Relaxed surfaces of Na3VO4 (P-1)

Miller indices refer to the conventional cell with roughly a = 6.1 Å, b = 5.8 Å, c = 7.2 Å, alpha = 55.8°, beta = 90.7°, gamma = 90.9°. A slab's termination, or an adsorbate's site, needn't be the most stable one. Unless it was free, the lattice is the bulk crystal's, which may come from another functional.

A (012) slab (18 Na, 24 O and 6 V atoms), relaxed in r2SCAN:
48
Lattice="6.0642 0 0 0.218 9.3466 0 0 0 26.545" pbc="T T F"
Na 1.739 3.555 7.492
O 1.662 5.725 7.786
O 5.856 2.822 8.609
Na 5.514 5.146 8.672
O 2.993 2.616 9.018
Na 1.205 0.961 9.174
V 2.166 6.471 9.226
O 1.73 8.118 9.271
V 4.552 2.278 9.643
O 3.844 6.305 9.636
O 4.757 0.612 9.981
Na 5.687 7.751 10.182
O 1.205 5.714 10.453
Na 1.103 3.46 10.592
Na 3.1 8.819 11.042
O 4.833 3.11 11.113
O 1.658 1.367 11.491
Na 3.541 4.932 11.571
Na 5.368 0.911 12.234
O 5.43 7.922 12.443
Na 0.927 6.012 12.748
O 1.753 3.772 12.904
V 2.018 2.06 13.01
O 2.695 7.619 12.967
V 4.264 7.286 13.535
O 3.587 1.727 13.578
O 4.53 5.575 13.641
Na 5.355 3.335 13.797
O 0.852 1.424 14.102
Na 0.914 8.436 14.311
Na 2.741 4.414 14.974
O 4.625 7.98 15.054
O 1.45 6.236 15.432
Na 3.183 0.528 15.503
Na 5.18 5.887 15.953
O 5.077 3.633 16.092
Na 0.595 1.595 16.363
O 1.525 8.734 16.564
O 2.438 3.042 16.909
V 1.73 7.069 16.902
O 4.552 1.229 17.274
V 4.116 2.876 17.319
Na 5.077 8.386 17.371
O 3.289 6.731 17.527
Na 0.768 4.201 17.873
O 0.426 6.525 17.936
O 4.62 3.622 18.759
Na 4.543 5.791 19.053

A (10-1) slab (18 Na, 24 O and 6 V atoms), relaxed in r2SCAN:
48
Lattice="5.7986 0 0 1.7784 8.3316 0 0 0 27.5666" pbc="T T F"
Na 2.521 5.452 7.552
O 1.588 3.453 7.872
O 2.48 0.747 7.973
Na 5.209 3.515 8.674
V 2.012 2.104 8.827
O 7.027 6.597 8.944
O 4.324 5.613 9.016
Na 4.506 0.525 9.079
Na 3.129 7.639 9.741
O 0.632 1.66 9.801
O 3.35 2.521 9.873
V 5.693 6.155 9.937
Na 2.605 4.68 10.439
O 5.254 7.579 10.767
O 6.186 4.889 10.97
Na 5.052 2.816 11.445
Na 2.128 1.211 11.776
O 2.678 7.494 12.125
O 3.602 4.82 12.455
Na 6.301 7.734 12.763
V 3.186 6.288 13.209
O 0.765 2.424 13.283
O 3.897 1.544 13.407
Na 5.823 4.85 13.365
Na 2.626 3.492 14.202
O 4.552 6.799 14.159
O 1.885 5.918 14.284
V 5.263 2.054 14.357
Na 2.148 0.609 14.804
O 4.847 3.522 15.112
O 5.771 0.849 15.442
Na 6.321 7.131 15.79
Na 3.397 5.526 16.121
O 2.263 3.453 16.596
O 3.195 0.763 16.8
Na 5.844 3.662 17.128
V 2.756 2.188 17.63
O 5.099 5.821 17.693
Na 5.32 0.703 17.826
O 2.018 6.682 17.765
Na 3.944 7.818 18.488
O 1.423 1.745 18.622
O 4.125 2.729 18.55
V 6.437 6.238 18.739
Na 3.24 4.827 18.893
O 5.969 7.595 19.594
O 1.063 4.889 19.695
Na 5.928 2.89 20.015
